Relaxed crystal structures

Sc3HfN4 (Cmmm), relaxed in r2SCAN+rVV10:
{"group": "Cmmm", "cell": {"a": 6.355, "b": 8.974, "c": 3.178}, "sites": [["Sc", "2a", 0, 0, 0], ["Sc", "4f", 0.25, 0.25, 0.5], ["Hf", "2b", 0.5, 0, 0], ["N", "4h", 0.2541, 0, 0.5], ["N", "4i", 0, 0.2526, 0]]}

NaSc2HfO2N2 (R-3m), relaxed in r2SCAN+rVV10:
{"group": "R-3m", "cell": {"a": 3.164, "c": 31.769}, "sites": [["Hf", "3a", 0, 0, 0], ["Na", "3b", 0, 0, 0.5], ["Sc", "6c", 0, 0, 0.2507], ["N", "6c", 0, 0, 0.3743], ["O", "6c", 0, 0, 0.1172]]}

Na3Sc4NbO6N2 (R-3m), relaxed in r2SCAN+rVV10:
{"group": "R-3m", "cell": {"a": 3.136, "c": 63.826}, "sites": [["Nb", "3a", 0, 0, 0], ["Na", "3b", 0, 0, 0.5], ["Na", "6c", 0, 0, 0.2509], ["Sc", "6c", 0, 0, 0.1245], ["Sc", "6c", 0, 0, 0.3737], ["N", "6c", 0, 0, 0.3132], ["O", "6c", 0, 0, 0.0577], ["O", "6c", 0, 0, 0.1914], ["O", "6c", 0, 0, 0.4405]]}

LiSc2HfO2N2 (R-3m), relaxed in r2SCAN+rVV10:
{"group": "R-3m", "cell": {"a": 3.141, "c": 30.209}, "sites": [["Hf", "3a", 0, 0, 0], ["Li", "3b", 0, 0, 0.5], ["Sc", "6c", 0, 0, 0.2461], ["N", "6c", 0, 0, 0.3766], ["O", "6c", 0, 0, 0.1238]]}

NaSc2ZrO2N2 (R-3m), relaxed in r2SCAN+rVV10:
{"group": "R-3m", "cell": {"a": 3.177, "c": 31.89}, "sites": [["Zr", "3a", 0, 0, 0], ["Na", "3b", 0, 0, 0.5], ["Sc", "6c", 0, 0, 0.2502], ["N", "6c", 0, 0, 0.3753], ["O", "6c", 0, 0, 0.1174]]}

NaSc2ZrO2N2 (R-3m), relaxed in PBEsol:
{"group": "R-3m", "cell": {"a": 3.165, "c": 31.934}, "sites": [["Zr", "3a", 0, 0, 0], ["Na", "3b", 0, 0, 0.5], ["Sc", "6c", 0, 0, 0.2508], ["N", "6c", 0, 0, 0.375], ["O", "6c", 0, 0, 0.1167]]}

Na3Sc3Zr2O6N2 (R-3m), relaxed in r2SCAN+rVV10:
{"group": "R-3m", "cell": {"a": 3.168, "c": 64.64}, "sites": [["Sc", "3a", 0, 0, 0], ["Na", "3b", 0, 0, 0.5], ["Na", "6c", 0, 0, 0.3747], ["Sc", "6c", 0, 0, 0.1254], ["Zr", "6c", 0, 0, 0.2486], ["N", "6c", 0, 0, 0.4381], ["O", "6c", 0, 0, 0.0653], ["O", "6c", 0, 0, 0.191], ["O", "6c", 0, 0, 0.3163]]}

KSc2ZrO2N2 (R-3m), relaxed in r2SCAN+rVV10:
{"group": "R-3m", "cell": {"a": 3.199, "c": 34.03}, "sites": [["Zr", "3a", 0, 0, 0], ["K", "3b", 0, 0, 0.5], ["Sc", "6c", 0, 0, 0.2557], ["N", "6c", 0, 0, 0.3724], ["O", "6c", 0, 0, 0.1094]]}

NaSc2ZrO2N2 (R-3m), relaxed in r2SCAN+rVV10:
{"group": "R-3m", "cell": {"a": 3.18, "c": 63.695}, "sites": [["Sc", "3a", 0, 0, 0], ["Sc", "3b", 0, 0, 0.5], ["Sc", "6c", 0, 0, 0.2504], ["Na", "6c", 0, 0, 0.1247], ["Zr", "6c", 0, 0, 0.3745], ["N", "6c", 0, 0, 0.0623], ["N", "6c", 0, 0, 0.3128], ["O", "6c", 0, 0, 0.1838], ["O", "6c", 0, 0, 0.4334]]}

NaSc2ZrO2N2 (P63/mmc), relaxed in r2SCAN+rVV10:
{"group": "P6_3/mmc", "cell": {"a": 3.159, "c": 21.484}, "sites": [["Na", "2a", 0, 0, 0], ["Zr", "2c", "1/3", "2/3", 0.25], ["Sc", "4f", "1/3", "2/3", 0.6244], ["O", "4f", "1/3", "2/3", 0.0733], ["N", "4e", 0, 0, 0.1847]]}
